Relaxed structures from a DFT study of the aqueous equilibrium [Ni(C2H4NO2)(H2O)4]⁺ + C2H4NO2⁻ ⇌ [Ni(C2H4NO2)2(H2O)2] + 2 H2O; ligand, in any protonation state: glycinate

They can include metastable forms and fragments. Learned potentials proposed many of the starting structures.

A dissolved species (4 C, 12 H, 2 N, 1 Ni and 6 O atoms, triplet), relaxed in B3LYP-D4 in a continuum of water:
25
pbc="F F F"
Ni -0.07 0.16 0.422
N -1.504 1.402 -0.444
C -1.137 1.604 -1.855
C 0.37 1.449 -2.086
O 1.04 0.848 -1.179
O 0.856 1.881 -3.152
H -1.507 2.295 0.054
H -2.451 1.028 -0.37
H -1.626 0.829 -2.465
H -1.464 2.581 -2.241
N 1.409 -1.179 1.029
C 1.428 -2.295 0.069
C 0.066 -2.501 -0.602
O -0.764 -1.532 -0.543
O -0.148 -3.579 -1.193
H 2.332 -0.748 1.095
H 1.181 -1.519 1.965
H 1.754 -3.241 0.527
H 2.139 -2.058 -0.738
O -1.274 -0.34 2.142
O 0.661 1.8 1.62
H -1.879 -1.068 1.928
H -1.849 0.386 2.432
H 1.084 1.515 2.446
H 1.351 2.283 1.139

A dissolved species (4 C, 10 H, 2 N, 1 Ni and 5 O atoms, triplet), relaxed in B3LYP-D4 in a continuum of water:
22
pbc="F F F"
Ni 0.78 0.188 0.104
N -0.792 0.131 -1.209
C -1.198 1.525 -1.466
C -0.041 2.507 -1.255
O 0.958 2.088 -0.572
O -0.141 3.657 -1.72
H -1.581 -0.42 -0.866
H -0.478 -0.317 -2.074
H -1.612 1.659 -2.477
H -1.983 1.804 -0.746
N 0.734 -1.663 1.008
C -0.38 -1.66 1.971
C -0.673 -0.248 2.487
O -0.213 0.725 1.79
O -1.359 -0.112 3.515
H 0.637 -2.433 0.343
H 1.622 -1.815 1.493
H -0.203 -2.333 2.823
H -1.293 -2.004 1.46
O 2.375 -0.329 -1.158
H 2.477 0.273 -1.913
H 2.363 -1.224 -1.537

A dissolved species (4 C, 14 H, 2 N, 1 Ni and 7 O atoms, triplet), relaxed in B3LYP-D4 in a continuum of water:
28
pbc="F F F"
Ni 0.31 -0.66 -0.14
N 0.253 0.749 -1.691
C -0.564 1.967 -1.563
C -0.003 3.019 -0.598
O -0.7 4.051 -0.445
O 1.116 2.812 -0.038
H 1.217 1.016 -1.91
H -0.075 0.231 -2.51
H -0.68 2.469 -2.538
H -1.574 1.692 -1.225
N -1.127 0.091 1.175
C -0.915 -0.534 2.492
C -0.211 -1.89 2.382
O 0.382 -2.149 1.28
O -0.222 -2.648 3.372
H -1.133 1.107 1.269
H -2.044 -0.166 0.804
H -1.853 -0.658 3.054
H -0.256 0.112 3.091
O -1.218 -1.799 -1.153
O 1.842 -1.701 -1.229
O 1.819 0.45 0.846
H 1.641 1.377 0.505
H -1.345 -2.649 -0.7
H 1.624 -1.901 -2.154
H 2.698 0.211 0.513
H 2.017 -2.564 -0.822
H -0.997 -2.034 -2.069

A dissolved species (4 C, 12 H, 2 N, 1 Ni and 6 O atoms, triplet), relaxed in B3LYP-D4 in a continuum of water:
25
pbc="F F F"
Ni -0.116 0.187 0.398
N -1.549 1.43 -0.467
C -1.178 1.647 -1.875
C 0.329 1.492 -2.104
O 0.995 0.881 -1.201
O 0.819 1.933 -3.164
H -1.558 2.317 0.04
H -2.494 1.05 -0.399
H -1.667 0.88 -2.496
H -1.502 2.629 -2.251
N 1.367 -1.149 1.003
C 1.38 -2.269 0.047
C 0.016 -2.475 -0.621
O -0.811 -1.503 -0.567
O -0.202 -3.555 -1.207
H 2.29 -0.717 1.059
H 1.149 -1.487 1.942
H 1.703 -3.214 0.508
H 2.09 -2.039 -0.762
O -1.384 -0.285 2.08
O 0.615 1.826 1.598
H -0.929 -0.261 2.937
H -1.715 -1.195 1.999
H 1.077 1.544 2.404
H 1.275 2.332 1.097

A dissolved species (4 C, 14 H, 2 N, 1 Ni and 7 O atoms, triplet), relaxed in B3LYP-D4 in a continuum of water:
28
pbc="F F F"
Ni -0.071 -0.617 0.637
N -1.385 -0.276 -0.945
C -2.252 0.868 -0.616
C -2.252 1.201 0.88
O -1.347 0.663 1.604
O -3.11 2 1.307
H -1.94 -1.129 -1.032
H -0.933 -0.137 -1.85
H -1.883 1.766 -1.134
H -3.291 0.71 -0.944
N 1.329 0.899 0.199
C 1.391 1.574 -1.107
C 1.892 0.704 -2.265
O 1.882 1.24 -3.4
O 2.311 -0.469 -2.025
H 1.137 1.605 0.913
H 2.256 0.528 0.426
H 2.062 2.449 -1.066
H 0.395 1.958 -1.368
O -1.374 -2.251 1.245
O 1.086 -2.053 -0.36
O 0.999 -1.013 2.461
H -0.892 -2.97 1.683
H -2.015 -1.941 1.906
H 1.636 -1.49 -0.988
H 1.718 -2.495 0.227
H 0.692 -0.446 3.187
H 1.96 -0.878 2.428

A dissolved species (4 C, 16 H, 2 N, 1 Ni and 8 O atoms, triplet), relaxed in B3LYP-D4 in a continuum of water:
31
pbc="F F F"
Ni -0.2 -0.171 0.782
N 0.807 1.655 0.449
C 1.789 1.87 -0.631
C 3.117 1.118 -0.466
O 4.107 1.588 -1.066
O 3.135 0.042 0.22
H 0.049 2.329 0.312
H 1.23 1.925 1.342
H 2.021 2.94 -0.744
H 1.347 1.53 -1.581
N -1.849 0.308 -0.427
C -1.923 -0.141 -1.827
C -2.123 -1.651 -2.001
O -2.38 -2.36 -0.98
O -2.054 -2.086 -3.175
H -2.683 -0.016 0.071
H -1.915 1.328 -0.416
H -2.764 0.345 -2.352
H -1.005 0.159 -2.353
O -1.223 0.82 2.387
O 1.385 -0.624 2.136
O -1.192 -1.952 1.313
O 0.927 -1.285 -0.646
H -1.962 0.281 2.713
H -0.643 0.935 3.157
H 1.465 -1.57 2.33
H 2.168 -0.396 1.568
H -1.684 -2.179 0.467
H -0.572 -2.682 1.464
H 0.78 -1.086 -1.584
H 1.846 -0.976 -0.46

A dissolved species (4 C, 8 H, 2 N, 1 Ni and 4 O atoms, singlet), relaxed in B3LYP-D4 in a continuum of water:
19
pbc="F F F"
Ni -0.001 0 -0.001
N -0.207 1.901 -0.203
C 0.857 2.424 -1.087
C 1.48 1.279 -1.873
O 1.173 0.09 -1.452
O 2.243 1.489 -2.819
H -0.205 2.375 0.705
H -1.132 2.066 -0.612
H 1.654 2.873 -0.475
H 0.479 3.196 -1.772
N 0.205 -1.901 0.201
C -0.855 -2.424 1.089
C -1.481 -1.279 1.873
O -1.174 -0.09 1.451
O -2.245 -1.488 2.818
H 1.132 -2.066 0.607
H 0.2 -2.374 -0.707
H -0.473 -3.192 1.776
H -1.651 -2.879 0.481

A dissolved species (4 C, 8 H, 2 N, 1 Ni and 4 O atoms, singlet), relaxed in B3LYP-D4 in a continuum of water:
19
pbc="F F F"
Ni 0.02 -0.198 0.331
N -1.386 0.829 -0.47
C -2.416 1.14 0.548
C -2.281 0.181 1.721
O -1.174 -0.491 1.753
O -3.16 0.093 2.583
H -1.043 1.685 -0.913
H -1.789 0.259 -1.222
H -2.248 2.157 0.934
H -3.431 1.099 0.128
N 1.291 0.086 -1.074
C 2.392 -0.897 -0.956
C 2.414 -1.471 0.452
O 1.352 -1.235 1.156
O 3.371 -2.136 0.859
H 0.863 0.043 -2.004
H 1.651 1.04 -0.97
H 2.208 -1.732 -1.649
H 3.364 -0.452 -1.209

A dissolved species (4 C, 8 H, 2 N, 1 Ni and 4 O atoms, singlet), relaxed in B3LYP-D4 in a continuum of water:
19
pbc="F F F"
Ni 0.095 -0.031 -0.073
N -0.657 0.98 -1.525
C -0.422 2.422 -1.3
C 0.673 2.608 -0.26
O 0.991 1.538 0.403
O 1.186 3.711 -0.055
H -1.653 0.778 -1.643
H -0.196 0.668 -2.386
H -1.336 2.885 -0.899
H -0.157 2.945 -2.23
N 0.882 -1.054 1.352
C 0.165 -2.339 1.498
C -0.662 -2.611 0.25
O -0.793 -1.603 -0.557
O -1.188 -3.709 0.055
H 1.865 -1.213 1.106
H 0.887 -0.526 2.229
H 0.853 -3.174 1.689
H -0.533 -2.274 2.346

A dissolved species (4 C, 8 H, 2 N, 1 Ni and 4 O atoms, singlet), relaxed in B3LYP-D4 in a continuum of water:
19
pbc="F F F"
Ni -0.355 -0.201 0.015
N 0.211 1.309 1.05
C -0.905 2.274 1.175
C -2.222 1.573 0.875
O -2.107 0.413 0.31
O -3.306 2.106 1.129
H 1.042 1.762 0.661
H 0.484 0.958 1.975
H -0.78 3.071 0.427
H -0.932 2.741 2.169
N 1.403 -0.899 -0.291
C 1.355 -1.914 -1.369
C -0.074 -2.408 -1.54
O -0.976 -1.682 -0.96
O -0.33 -3.409 -2.215
H 1.717 -1.326 0.587
H 2.083 -0.166 -0.511
H 2.035 -2.753 -1.169
H 1.657 -1.448 -2.318

A dissolved species with 12 outer waters (4 C, 36 H, 2 N, 1 Ni and 18 O atoms, triplet), relaxed in B3LYP-D4 in a continuum of water:
61
pbc="F F F"
Ni 0.187 0.108 -0.115
N -1.617 1.131 -0.377
C -1.651 1.676 -1.741
C -0.249 1.963 -2.273
O 0.722 1.346 -1.721
O -0.124 2.757 -3.231
H -1.693 1.885 0.307
H -2.417 0.517 -0.218
H -2.095 0.929 -2.417
H -2.259 2.59 -1.817
N 1.947 -1.018 -0.18
C 1.891 -1.906 -1.349
C 0.452 -2.247 -1.734
O -0.451 -1.425 -1.363
O 0.23 -3.28 -2.402
H 2.813 -0.467 -0.194
H 1.976 -1.573 0.677
H 2.459 -2.837 -1.206
H 2.328 -1.384 -2.216
O -0.432 -0.973 1.621
O 0.999 1.57 1.266
H -0.8 -1.87 1.411
H -1.167 -0.492 2.078
H 1.44 1.059 1.986
H 1.702 2.081 0.797
O 1.785 -0.305 3.103
H 0.983 -0.733 2.724
H 1.569 -0.134 4.032
O 2.768 2.631 -0.499
H 2.962 3.539 -0.837
H 2.115 2.249 -1.131
O -1.657 -3.339 1.163
H -1.778 -3.769 0.281
H -1.594 -4.061 1.829
O -3.758 -1.496 1.103
H -3.406 -0.724 1.589
H -3.071 -2.19 1.228
O 2.26 3.819 -3.948
H 2.056 4.373 -4.716
H 1.397 3.39 -3.699
O -1.474 -5.342 3.066
H -0.66 -5.276 3.59
H -2.188 -5.285 3.721
O 3.251 5.037 -1.727
H 2.66 5.754 -1.455
H 2.87 4.694 -2.577
O -3.19 -1.658 -1.654
H -3.47 -1.513 -0.723
H -2.212 -1.538 -1.624
O -2.157 -4.293 -1.398
H -1.316 -4.026 -1.839
H -2.733 -3.514 -1.555
O 4.57 0.597 -0.274
H 4.922 0.615 0.629
H 4 1.401 -0.34
O -1.195 2.838 2.282
H -1.014 3.438 3.02
H -0.316 2.494 1.989
O -2.463 0.471 2.731
H -2.073 1.379 2.652
H -2.636 0.338 3.675
